Relaxed structures from a DFT study of these cases:
- FC6H4NH2 adsorbed on methylated amorphous SiO2 (a model of SiOCH), with 2.8 Si-CH3 and 1.4 OH per nm²
- the reaction FC6H4NH2 → C6H5FN* + H* (by N-H scission, opening one of the surface's Si-O bonds) on methylated amorphous SiO2 (a model of SiOCH), with 2.8 Si-CH3 and 1.4 OH per nm²
- the reaction OH* + FC6H4NH2 → C6H5FN* + H2O on methylated amorphous SiO2 (a model of SiOCH), with 2.8 Si-CH3 and 1.4 OH per nm²

They can include metastable forms and reference structures, such as a clean host or a free molecule. Learned potentials proposed many of the starting structures, and made any amorphous part.

A slab (C10FH26NO56Si29), relaxed in r2SCAN+rVV10 with the first 34 atoms held:
123
Lattice="12.0481 0 0 -0.1842 12.0409 0 0 0 32.5" pbc="T T F"
H 6.495 8.504 6
H 1.397 2.37 6.221
H 5.891 4.253 6.189
H 11.44 11.547 6.236
O 0.269 11.59 6.618
O 0.771 2.226 6.933
O 8.161 3.645 7.092
H 10.634 4.226 7.212
Si 6.606 3.958 7.436
Si 6.571 8.685 7.449
Si 0.771 0.764 7.654
O 7.192 10.182 7.744
H 2.94 4.14 7.884
Si 9.444 3.98 8.027
O 5.941 2.668 8.148
O 7.549 7.546 8.092
O 5.076 8.57 8.086
O 2.237 0.405 8.21
O 6.488 5.182 8.481
O 9.145 0.083 8.704
O 11.695 0.874 8.784
O 9.067 5.368 8.81
O 3.884 10.753 8.875
O 9.703 2.679 8.951
Si 7.654 6.183 8.968
Si 7.948 10.878 9
Si 3.326 0.06 9.346
Si 10.2 1.178 9.301
Si 4.285 9.267 9.312
O 8.806 9.659 9.647
O 2.968 8.441 9.835
O 6.863 11.426 10.101
O 5.329 9.28 10.562
O 2.308 11.819 10.685
Si 3.015 4.296 9.329
O 3.005 5.89 9.476
O 4.47 1.165 9.664
Si 5.367 2.515 9.671
O 4.382 3.745 9.991
O 1.799 3.586 10.136
O 7.303 6.462 10.516
Si 2.841 7.025 10.583
O 6.531 2.624 10.815
O 10.324 1.088 10.903
Si 9.192 9.481 11.217
O 1.397 6.802 11.288
O 11.718 3.268 11.524
O 10.664 10.036 11.5
O 4.126 7.034 11.589
Si 1.286 3.321 11.65
O 9.013 7.966 11.719
Si 7.087 11.471 11.716
Si 10.461 2.337 11.925
O 9.034 3.158 11.864
Si 4.967 8.401 11.916
Si 7.576 2.412 12.043
Si 7.67 7.088 11.955
Si 1.989 0.295 12.121
O 7.934 0.847 12.064
O 8.158 10.344 12.099
O 1.953 1.931 12.208
O 0.306 11.831 12.331
O 6.402 7.962 12.518
O 1.69 4.581 12.619
O 5.852 11.281 12.742
Si 1.153 6.127 12.752
Si 11.413 10.617 12.807
O 3.972 9.259 12.858
O 7.991 5.962 13.041
O 0.257 9.366 13.308
O 2.721 11.635 13.272
O 10.767 1.833 13.41
O 11.701 6.117 13.365
O 7.07 2.76 13.542
H 9.22 3.896 13.748
O 1.93 7.183 13.732
Si 3.35 10.28 13.949
O 10.405 11.273 13.904
H 3.157 2.675 14.216
Si 1.125 8.48 14.354
Si 5.96 11.261 14.409
Si 10.34 0.741 14.535
O 9.155 4.279 14.632
H 3.981 4.98 14.618
Si 8.497 5.776 14.583
H 7.048 9.12 14.703
H 8.263 10.393 14.725
O 6.228 0.738 14.933
O 8.785 1.035 14.857
Si 7.383 1.879 14.924
Si 11.298 6.47 14.947
O 9.711 6.813 14.945
O 2.257 9.512 14.877
O 4.513 10.743 14.943
C 7.257 10.134 15.048
H 2.419 0.648 15.181
C 3.109 3.098 15.211
C 3.58 4.386 15.431
O 0.066 7.84 15.392
H 6.254 5.431 15.497
C 7.11 6.057 15.747
H 6.787 7.099 15.694
H 0.128 1.011 15.846
H 11.37 4.161 15.795
O 11.194 0.948 15.875
N 2.004 1.076 16.001
H 0.854 5.016 16.053
C 11.814 5.116 16.073
H 7.225 10.139 16.14
C 2.56 2.352 16.255
C 7.202 2.785 16.506
H 6.265 3.343 16.537
H 8.032 3.452 16.716
C 3.519 4.909 16.71
H 2.119 0.444 16.784
H 7.39 5.854 16.781
F 3.968 6.163 16.93
H 11.528 5.345 17.103
H 7.157 2.026 17.292
C 2.511 2.907 17.534
C 2.998 4.186 17.768
H 2.081 2.338 18.351
H 2.964 4.629 18.755

A slab (C10FH26NO56Si29), relaxed in r2SCAN+rVV10 with the first 34 atoms held:
123
Lattice="12.0481 0 0 -0.1842 12.0409 0 0 0 32.5" pbc="T T F"
H 6.495 8.504 6
H 1.397 2.37 6.221
H 5.891 4.253 6.189
H 11.44 11.547 6.236
O 0.269 11.59 6.618
O 0.771 2.226 6.933
O 8.161 3.645 7.092
H 10.634 4.226 7.212
Si 6.606 3.958 7.436
Si 6.571 8.685 7.449
Si 0.771 0.764 7.654
O 7.192 10.182 7.744
H 2.94 4.14 7.884
Si 9.444 3.98 8.027
O 5.941 2.668 8.148
O 7.549 7.546 8.092
O 5.076 8.57 8.086
O 2.237 0.405 8.21
O 6.488 5.182 8.481
O 9.145 0.083 8.704
O 11.695 0.874 8.784
O 9.067 5.368 8.81
O 3.884 10.753 8.875
O 9.703 2.679 8.951
Si 7.654 6.183 8.968
Si 7.948 10.878 9
Si 3.326 0.06 9.346
Si 10.2 1.178 9.301
Si 4.285 9.267 9.312
O 8.806 9.659 9.647
O 2.968 8.441 9.835
O 6.863 11.426 10.101
O 5.329 9.28 10.562
O 2.308 11.819 10.685
Si 3.011 4.292 9.331
O 3.011 5.886 9.476
O 4.472 1.164 9.66
Si 5.368 2.513 9.671
O 4.38 3.742 10.001
O 1.795 3.582 10.134
O 7.306 6.452 10.521
Si 2.843 7.025 10.578
O 6.527 2.622 10.82
O 10.321 1.084 10.903
Si 9.203 9.472 11.212
O 1.401 6.8 11.283
O 11.714 3.26 11.528
O 10.683 10.01 11.485
O 4.133 7.035 11.581
Si 1.284 3.306 11.651
O 9.015 7.958 11.714
Si 7.095 11.461 11.715
Si 10.459 2.33 11.927
O 9.033 3.152 11.868
Si 4.972 8.407 11.916
Si 7.576 2.405 12.045
Si 7.672 7.081 11.961
Si 1.998 0.286 12.133
O 7.935 0.84 12.067
O 8.177 10.344 12.094
O 1.952 1.921 12.2
O 0.314 11.812 12.337
O 6.406 7.963 12.514
O 1.682 4.572 12.611
Si 1.155 6.118 12.743
O 5.865 11.255 12.742
Si 11.427 10.592 12.795
O 3.976 9.244 12.869
H 4.529 4.645 12.963
O 7.993 5.971 13.062
O 0.262 9.342 13.311
O 2.741 11.619 13.26
O 10.763 1.817 13.413
O 11.704 6.121 13.351
O 7.065 2.75 13.541
H 9.192 3.903 13.75
O 1.945 7.164 13.728
H 4.16 6.038 13.785
H 4.125 2.467 13.881
N 4.529 5.102 13.862
O 10.382 11.237 13.871
Si 3.356 10.28 13.959
Si 1.141 8.466 14.356
Si 5.976 11.231 14.41
Si 10.327 0.692 14.499
O 9.144 4.277 14.64
Si 8.5 5.784 14.603
H 7.069 9.091 14.693
H 8.283 10.362 14.723
C 3.855 2.966 14.805
O 6.254 0.707 14.927
O 8.798 1.051 14.868
Si 7.375 1.874 14.926
C 3.993 4.355 14.904
Si 11.313 6.46 14.938
O 9.732 6.81 14.945
O 2.274 9.487 14.878
O 4.533 10.716 14.947
C 7.277 10.103 15.043
O 0.094 7.815 15.398
H 6.288 5.495 15.599
H 11.349 4.147 15.72
O 11.295 0.736 15.792
H 3.29 1.139 15.799
C 7.171 6.09 15.823
H 6.887 7.144 15.791
C 3.387 2.215 15.873
H 0.862 4.948 15.992
C 11.825 5.076 16.032
C 3.652 4.976 16.113
H 7.243 10.104 16.135
H 3.758 6.051 16.208
H 11.308 1.518 16.346
C 7.184 2.784 16.503
H 6.256 3.359 16.511
H 8.018 3.441 16.726
H 7.506 5.871 16.838
C 3.055 2.862 17.05
H 11.556 5.28 17.071
C 3.185 4.231 17.189
H 7.105 2.032 17.292
F 2.589 2.137 18.093
H 2.919 4.705 18.125

A slab (C10FH26NO56Si29), relaxed in r2SCAN+rVV10 with the first 34 atoms held:
123
Lattice="12.0481 0 0 -0.1842 12.0409 0 0 0 32.5" pbc="T T F"
H 6.495 8.504 6
H 1.397 2.37 6.221
H 5.891 4.253 6.189
H 11.44 11.547 6.236
O 0.269 11.59 6.618
O 0.771 2.226 6.933
O 8.161 3.645 7.092
H 10.634 4.226 7.212
Si 6.606 3.958 7.436
Si 6.571 8.685 7.449
Si 0.771 0.764 7.654
O 7.192 10.182 7.744
H 2.94 4.14 7.884
Si 9.444 3.98 8.027
O 5.941 2.668 8.148
O 7.549 7.546 8.092
O 5.076 8.57 8.086
O 2.237 0.405 8.21
O 6.488 5.182 8.481
O 9.145 0.083 8.704
O 11.695 0.874 8.784
O 9.067 5.368 8.81
O 3.884 10.753 8.875
O 9.703 2.679 8.951
Si 7.654 6.183 8.968
Si 7.948 10.878 9
Si 3.326 0.06 9.346
Si 10.2 1.178 9.301
Si 4.285 9.267 9.312
O 8.806 9.659 9.647
O 2.968 8.441 9.835
O 6.863 11.426 10.101
O 5.329 9.28 10.562
O 2.308 11.819 10.685
Si 3.015 4.297 9.329
O 3.005 5.89 9.476
O 4.47 1.165 9.664
Si 5.367 2.515 9.671
O 4.383 3.745 9.991
O 1.8 3.585 10.135
O 7.302 6.462 10.516
Si 2.84 7.026 10.583
O 6.531 2.623 10.816
O 10.324 1.088 10.903
Si 9.192 9.481 11.217
O 1.395 6.803 11.287
O 11.717 3.269 11.519
O 10.663 10.037 11.502
Si 1.284 3.322 11.648
O 4.125 7.034 11.589
O 9.013 7.965 11.718
Si 7.087 11.47 11.716
Si 10.461 2.338 11.923
O 9.034 3.158 11.864
Si 4.966 8.4 11.916
Si 7.576 2.411 12.044
Si 7.67 7.087 11.954
Si 1.988 0.295 12.121
O 7.935 0.846 12.066
O 8.156 10.342 12.099
O 1.952 1.931 12.207
O 0.306 11.83 12.33
O 6.402 7.96 12.518
O 1.687 4.582 12.616
O 5.852 11.281 12.742
Si 1.15 6.128 12.751
Si 11.413 10.618 12.808
O 3.973 9.259 12.858
O 7.992 5.96 13.037
O 0.255 9.367 13.31
O 2.721 11.636 13.272
O 10.771 1.836 13.409
O 11.697 6.119 13.364
O 7.07 2.759 13.544
H 9.221 3.896 13.748
O 1.928 7.183 13.731
Si 3.35 10.28 13.949
O 10.406 11.277 13.906
H 3.186 2.664 14.201
Si 1.125 8.48 14.355
Si 5.961 11.259 14.409
Si 10.346 0.745 14.535
O 9.156 4.279 14.632
H 3.991 4.983 14.561
Si 8.495 5.775 14.581
H 7.076 9.122 14.667
H 8.267 10.414 14.755
O 6.235 0.734 14.935
O 8.792 1.042 14.861
Si 7.386 1.88 14.926
Si 11.295 6.471 14.946
O 9.707 6.814 14.945
O 2.257 9.511 14.877
O 4.513 10.744 14.943
C 7.259 10.129 15.045
H 2.442 0.655 15.198
C 3.127 3.107 15.187
C 3.589 4.403 15.383
O 0.065 7.84 15.392
H 6.264 5.392 15.494
C 7.098 6.05 15.735
H 6.743 7.08 15.65
H 0.138 1.021 15.843
H 11.348 4.166 15.811
O 11.205 0.953 15.872
N 2.024 1.097 16.008
H 0.85 5 16.03
C 11.812 5.117 16.072
H 7.199 10.104 16.136
C 2.574 2.38 16.241
C 7.2 2.783 16.509
H 6.247 3.314 16.552
C 3.512 4.953 16.65
H 8.013 3.472 16.712
H 2.136 0.479 16.803
H 7.376 5.882 16.776
F 3.947 6.216 16.846
H 11.553 5.359 17.105
H 7.185 2.022 17.295
C 2.515 2.96 17.508
C 2.991 4.247 17.72
H 2.083 2.405 18.334
H 2.945 4.71 18.697

A slab (C10FH26NO56Si29), relaxed in r2SCAN+rVV10 with the first 34 atoms held:
123
Lattice="12.0481 0 0 -0.1842 12.0409 0 0 0 32.5" pbc="T T F"
H 6.495 8.504 6
H 1.397 2.37 6.221
H 5.891 4.253 6.189
H 11.44 11.547 6.236
O 0.269 11.59 6.618
O 0.771 2.226 6.933
O 8.161 3.645 7.092
H 10.634 4.226 7.212
Si 6.606 3.958 7.436
Si 6.571 8.685 7.449
Si 0.771 0.764 7.654
O 7.192 10.182 7.744
H 2.94 4.14 7.884
Si 9.444 3.98 8.027
O 5.941 2.668 8.148
O 7.549 7.546 8.092
O 5.076 8.57 8.086
O 2.237 0.405 8.21
O 6.488 5.182 8.481
O 9.145 0.083 8.704
O 11.695 0.874 8.784
O 9.067 5.368 8.81
O 3.884 10.753 8.875
O 9.703 2.679 8.951
Si 7.654 6.183 8.968
Si 7.948 10.878 9
Si 3.326 0.06 9.346
Si 10.2 1.178 9.301
Si 4.285 9.267 9.312
O 8.806 9.659 9.647
O 2.968 8.441 9.835
O 6.863 11.426 10.101
O 5.329 9.28 10.562
O 2.308 11.819 10.685
Si 3.02 4.301 9.332
O 3.011 5.895 9.474
O 4.47 1.167 9.664
Si 5.37 2.515 9.672
O 4.389 3.749 9.989
O 1.812 3.6 10.16
O 7.299 6.468 10.513
Si 2.847 7.026 10.587
O 6.533 2.626 10.819
O 10.326 1.086 10.902
Si 9.205 9.478 11.211
O 1.408 6.783 11.302
O 11.727 3.26 11.532
O 10.684 10.023 11.473
O 4.131 7.037 11.591
Si 1.294 3.32 11.669
O 9.017 7.964 11.718
Si 7.099 11.465 11.714
Si 10.467 2.331 11.928
O 9.041 3.155 11.868
Si 7.668 7.093 11.95
Si 4.966 8.408 11.92
Si 7.581 2.41 12.044
Si 2.003 0.292 12.129
O 7.938 0.845 12.058
O 8.179 10.348 12.095
O 1.967 1.933 12.232
O 0.314 11.835 12.326
O 6.405 7.971 12.518
O 1.674 4.569 12.667
O 5.871 11.263 12.744
Si 1.153 6.125 12.77
Si 11.428 10.61 12.782
O 3.967 9.263 12.858
O 7.985 5.958 13.027
O 0.285 9.363 13.272
O 2.74 11.641 13.273
O 10.772 1.822 13.413
O 11.695 6.122 13.379
O 7.086 2.747 13.551
H 9.226 3.899 13.742
O 1.924 7.178 13.755
O 10.397 11.245 13.868
Si 3.355 10.289 13.958
Si 1.13 8.496 14.349
Si 5.984 11.232 14.408
Si 10.345 0.704 14.517
O 9.19 4.301 14.62
Si 8.489 5.778 14.568
H 2.156 1.957 14.699
H 7.084 9.097 14.686
H 8.292 10.375 14.746
O 8.787 0.989 14.833
O 6.242 0.712 14.937
Si 7.401 1.849 14.922
Si 11.272 6.519 14.942
O 9.682 6.841 14.934
O 2.264 9.513 14.88
O 4.54 10.714 14.943
C 7.283 10.107 15.048
H 1.191 3.095 15.387
O 0.042 7.884 15.376
N 1.587 2.171 15.51
H 6.243 5.397 15.456
H 0.086 1.251 15.722
C 7.087 6.033 15.724
H 6.757 7.072 15.665
H 3.921 0.926 15.83
O 11.219 0.886 15.844
H 11.356 4.232 15.859
C 11.775 5.202 16.127
H 7.232 10.097 16.139
H 0.818 5.148 16.176
C 7.264 2.756 16.507
H 6.31 3.278 16.592
C 3.511 1.333 16.745
C 2.316 2.046 16.72
H 8.079 3.453 16.671
H 7.36 5.831 16.76
H 11.428 5.455 17.132
H 7.291 2.003 17.299
C 4.189 1.137 17.94
C 1.799 2.566 17.906
H 0.854 3.098 17.894
H 5.115 0.578 17.972
C 3.663 1.674 19.099
C 2.479 2.389 19.103
H 2.093 2.786 20.033
F 4.321 1.494 20.263

A slab (C10FH26NO56Si29), relaxed in r2SCAN+rVV10 with the first 34 atoms held:
123
Lattice="12.0481 0 0 -0.1842 12.0409 0 0 0 32.5" pbc="T T F"
H 6.495 8.504 6
H 1.397 2.37 6.221
H 5.891 4.253 6.189
H 11.44 11.547 6.236
O 0.269 11.59 6.618
O 0.771 2.226 6.933
O 8.161 3.645 7.092
H 10.634 4.226 7.212
Si 6.606 3.958 7.436
Si 6.571 8.685 7.449
Si 0.771 0.764 7.654
O 7.192 10.182 7.744
H 2.94 4.14 7.884
Si 9.444 3.98 8.027
O 5.941 2.668 8.148
O 7.549 7.546 8.092
O 5.076 8.57 8.086
O 2.237 0.405 8.21
O 6.488 5.182 8.481
O 9.145 0.083 8.704
O 11.695 0.874 8.784
O 9.067 5.368 8.81
O 3.884 10.753 8.875
O 9.703 2.679 8.951
Si 7.654 6.183 8.968
Si 7.948 10.878 9
Si 3.326 0.06 9.346
Si 10.2 1.178 9.301
Si 4.285 9.267 9.312
O 8.806 9.659 9.647
O 2.968 8.441 9.835
O 6.863 11.426 10.101
O 5.329 9.28 10.562
O 2.308 11.819 10.685
Si 3.014 4.294 9.331
O 3.019 5.888 9.476
O 4.473 1.163 9.66
Si 5.369 2.511 9.672
O 4.381 3.741 10.002
O 1.796 3.589 10.135
O 7.302 6.453 10.519
Si 2.842 7.026 10.578
O 6.524 2.618 10.825
O 10.322 1.084 10.903
Si 9.202 9.471 11.212
O 1.398 6.799 11.279
O 11.713 3.262 11.521
O 10.681 10.011 11.485
Si 1.282 3.31 11.65
O 4.128 7.039 11.587
O 9.013 7.956 11.712
Si 7.095 11.46 11.715
Si 10.459 2.332 11.925
O 9.032 3.152 11.867
Si 4.97 8.41 11.918
Si 7.579 2.4 12.047
Si 7.67 7.081 11.959
Si 1.996 0.289 12.132
O 7.942 0.836 12.065
O 8.174 10.339 12.094
O 1.951 1.924 12.196
O 0.312 11.815 12.334
O 6.403 7.961 12.516
O 1.671 4.575 12.614
Si 1.147 6.121 12.74
O 5.865 11.259 12.742
Si 11.426 10.594 12.794
H 4.625 4.454 12.859
O 3.976 9.25 12.868
O 7.992 5.968 13.055
O 11.694 6.131 13.345
O 0.263 9.345 13.309
O 2.738 11.623 13.262
O 10.766 1.823 13.412
O 7.072 2.739 13.546
H 4.251 5.893 13.594
N 4.602 4.958 13.733
O 1.939 7.165 13.724
H 9.181 3.902 13.755
H 4.167 2.331 13.871
O 10.382 11.241 13.87
Si 3.354 10.283 13.959
Si 1.139 8.467 14.354
Si 5.98 11.225 14.411
Si 10.339 0.697 14.499
O 9.14 4.281 14.642
Si 8.492 5.787 14.599
H 7.073 9.081 14.681
H 8.282 10.357 14.715
C 3.875 2.879 14.76
C 4.028 4.269 14.794
O 6.271 0.696 14.938
O 8.812 1.057 14.88
Si 7.385 1.87 14.933
Si 11.302 6.467 14.932
O 9.72 6.818 14.941
O 2.273 9.488 14.878
O 4.532 10.72 14.947
C 7.278 10.092 15.036
O 0.087 7.817 15.394
H 6.28 5.479 15.581
H 11.352 4.146 15.684
O 11.32 0.736 15.782
H 3.246 1.111 15.822
C 3.359 2.187 15.847
C 7.151 6.091 15.806
H 6.852 7.141 15.758
H 0.842 4.969 16.019
C 3.659 4.953 15.96
C 11.803 5.077 16.024
H 3.778 6.031 16.005
H 7.247 10.087 16.129
H 11.366 1.527 16.321
C 7.177 2.786 16.505
H 6.247 3.357 16.499
H 8.006 3.448 16.733
H 7.477 5.89 16.828
C 2.998 2.896 16.978
C 3.148 4.268 17.055
H 11.492 5.262 17.055
H 7.093 2.038 17.297
F 2.479 2.231 18.037
H 2.861 4.791 17.959

A slab (C10FH26NO56Si29), relaxed in r2SCAN+rVV10 with the first 34 atoms held:
123
Lattice="12.0481 0 0 -0.1842 12.0409 0 0 0 32.5" pbc="T T F"
H 6.495 8.504 6
H 1.397 2.37 6.221
H 5.891 4.253 6.189
H 11.44 11.547 6.236
O 0.269 11.59 6.618
O 0.771 2.226 6.933
O 8.161 3.645 7.092
H 10.634 4.226 7.212
Si 6.606 3.958 7.436
Si 6.571 8.685 7.449
Si 0.771 0.764 7.654
O 7.192 10.182 7.744
H 2.94 4.14 7.884
Si 9.444 3.98 8.027
O 5.941 2.668 8.148
O 7.549 7.546 8.092
O 5.076 8.57 8.086
O 2.237 0.405 8.21
O 6.488 5.182 8.481
O 9.145 0.083 8.704
O 11.695 0.874 8.784
O 9.067 5.368 8.81
O 3.884 10.753 8.875
O 9.703 2.679 8.951
Si 7.654 6.183 8.968
Si 7.948 10.878 9
Si 3.326 0.06 9.346
Si 10.2 1.178 9.301
Si 4.285 9.267 9.312
O 8.806 9.659 9.647
O 2.968 8.441 9.835
O 6.863 11.426 10.101
O 5.329 9.28 10.562
O 2.308 11.819 10.685
Si 3.014 4.296 9.331
O 3.011 5.892 9.47
O 4.475 1.163 9.663
Si 5.369 2.515 9.672
O 4.382 3.744 9.99
O 1.799 3.599 10.151
O 7.31 6.463 10.519
Si 2.852 7.024 10.58
O 6.538 2.635 10.814
O 10.325 1.083 10.904
Si 9.206 9.482 11.209
O 1.411 6.794 11.294
O 10.691 10.017 11.457
O 11.728 3.252 11.551
O 4.136 7.034 11.584
Si 1.298 3.31 11.667
O 9.021 7.97 11.721
Si 7.094 11.467 11.714
Si 10.472 2.318 11.941
O 9.049 3.15 11.878
Si 4.969 8.404 11.919
Si 7.583 2.415 12.041
Si 7.675 7.097 11.953
Si 2.006 0.296 12.131
O 7.929 0.848 12.058
O 8.184 10.356 12.093
O 1.973 1.928 12.212
O 0.317 11.83 12.326
O 6.409 7.969 12.518
O 1.688 4.571 12.644
O 5.864 11.262 12.741
Si 1.166 6.115 12.753
Si 11.441 10.595 12.763
O 3.972 9.248 12.87
O 8.004 5.978 13.047
O 0.299 9.344 13.248
O 2.738 11.62 13.26
O 10.771 1.794 13.425
O 11.708 6.137 13.364
O 7.091 2.762 13.548
H 9.218 3.894 13.743
O 1.945 7.159 13.747
O 10.401 11.199 13.864
Si 3.359 10.289 13.955
Si 1.154 8.479 14.316
Si 5.966 11.251 14.408
Si 10.34 0.663 14.506
O 9.212 4.304 14.618
Si 8.519 5.782 14.58
H 7.033 9.11 14.746
H 8.269 10.363 14.694
O 8.782 0.979 14.806
O 6.226 0.733 14.924
Si 7.401 1.848 14.907
Si 11.313 6.491 14.94
O 2.262 9.507 14.88
O 9.724 6.83 14.966
C 7.269 10.131 15.049
O 4.531 10.718 14.95
O 0.067 7.887 15.371
H 6.26 5.461 15.469
H 6.844 7.104 15.736
O 11.244 0.811 15.82
H 11.457 4.195 15.812
C 7.132 6.051 15.754
H 0.903 5.109 16.091
C 11.86 5.168 16.09
H 7.265 10.179 16.14
H 11.333 12.013 16.273
C 7.296 2.749 16.5
H 6.384 3.343 16.57
H -0.124 9.72 16.603
H 8.157 3.386 16.683
H 9.811 8.709 16.731
H 7.405 5.795 16.779
H 11.544 5.396 17.11
N 11.706 10.523 17.182
H 7.254 1.988 17.283
C 9.647 9.302 17.624
H 0.477 10.777 17.719
C 10.573 10.276 17.994
H 7.778 8.339 18.115
C 8.505 9.094 18.388
C 10.337 11.052 19.128
H 11.045 11.824 19.408
C 8.302 9.871 19.512
C 9.199 10.85 19.896
F 7.194 9.67 20.257
H 9.004 11.442 20.781

A slab (C10FH24NO55Si29), relaxed in r2SCAN+rVV10 with the first 34 atoms held:
120
Lattice="12.0481 0 0 -0.1842 12.0409 0 0 0 32.5" pbc="T T F"
H 6.495 8.504 6
H 1.397 2.37 6.221
H 5.891 4.253 6.189
H 11.44 11.547 6.236
O 0.269 11.59 6.618
O 0.771 2.226 6.933
O 8.161 3.645 7.092
H 10.634 4.226 7.212
Si 6.606 3.958 7.436
Si 6.571 8.685 7.449
Si 0.771 0.764 7.654
O 7.192 10.182 7.744
H 2.94 4.14 7.884
Si 9.444 3.98 8.027
O 5.941 2.668 8.148
O 7.549 7.546 8.092
O 5.076 8.57 8.086
O 2.237 0.405 8.21
O 6.488 5.182 8.481
O 9.145 0.083 8.704
O 11.695 0.874 8.784
O 9.067 5.368 8.81
O 3.884 10.753 8.875
O 9.703 2.679 8.951
Si 7.654 6.183 8.968
Si 7.948 10.878 9
Si 3.326 0.06 9.346
Si 10.2 1.178 9.301
Si 4.285 9.267 9.312
O 8.806 9.659 9.647
O 2.968 8.441 9.835
O 6.863 11.426 10.101
O 5.329 9.28 10.562
O 2.308 11.819 10.685
Si 3.015 4.301 9.329
O 3.013 5.895 9.464
O 4.473 1.164 9.662
Si 5.365 2.516 9.667
O 4.381 3.745 9.99
O 1.799 3.605 10.15
O 7.312 6.466 10.517
Si 2.852 7.023 10.58
O 6.541 2.635 10.797
O 10.322 1.085 10.906
Si 9.208 9.488 11.213
O 1.411 6.784 11.291
O 10.683 10.041 11.483
O 11.736 3.245 11.554
O 4.141 7.028 11.578
Si 1.307 3.314 11.667
O 9.024 7.975 11.721
Si 7.089 11.465 11.714
Si 10.469 2.326 11.935
O 9.044 3.151 11.874
Si 4.97 8.4 11.919
Si 7.575 2.42 12.029
Si 7.68 7.096 11.952
Si 2.014 0.292 12.135
O 7.915 0.851 12.068
O 8.184 10.361 12.097
O 1.987 1.93 12.212
O 0.32 11.844 12.34
O 6.413 7.967 12.517
O 1.688 4.571 12.652
O 5.857 11.242 12.733
Si 1.156 6.121 12.757
Si 11.431 10.622 12.792
O 3.972 9.233 12.874
O 8.01 5.967 13.034
O 2.752 11.602 13.245
O 0.257 9.366 13.306
O 10.755 1.82 13.434
O 11.696 6.116 13.362
O 7.055 2.787 13.521
O 1.921 7.177 13.742
H 9.201 3.881 13.755
O 10.4 11.269 13.883
Si 3.351 10.269 13.961
Si 1.123 8.482 14.356
Si 5.949 11.253 14.4
Si 10.274 0.716 14.517
O 9.148 4.27 14.638
Si 8.496 5.77 14.579
H 0.961 2.167 14.701
H 8.272 10.403 14.712
O 8.718 1.009 14.825
H 7.05 9.141 14.768
O 6.169 0.753 14.865
Si 7.327 1.88 14.887
Si 11.301 6.469 14.944
O 2.257 9.498 14.886
O 9.71 6.796 14.967
O 4.53 10.697 14.95
C 7.272 10.167 15.065
H 3.392 2.077 15.23
H 6.218 5.473 15.423
O 0.055 7.845 15.39
C 1.316 1.556 15.522
C 7.088 6.059 15.722
H 6.807 7.113 15.689
C 2.673 1.528 15.825
H 11.384 4.162 15.801
N 11.066 0.914 16.012
H 0.877 5.01 16.034
C 11.837 5.116 16.069
H 7.255 10.216 16.157
C 0.397 0.838 16.29
C 7.168 2.767 16.483
H 6.258 3.368 16.518
H 8.024 3.397 16.71
H 10.489 0.726 16.818
H 7.336 5.815 16.755
C 3.097 0.793 16.916
H 11.567 5.35 17.101
F 4.404 0.794 17.249
H 7.07 2.001 17.256
C 0.866 0.078 17.365
C 2.215 0.06 17.688
H -0.019 11.537 17.953
H 2.402 11.521 18.523
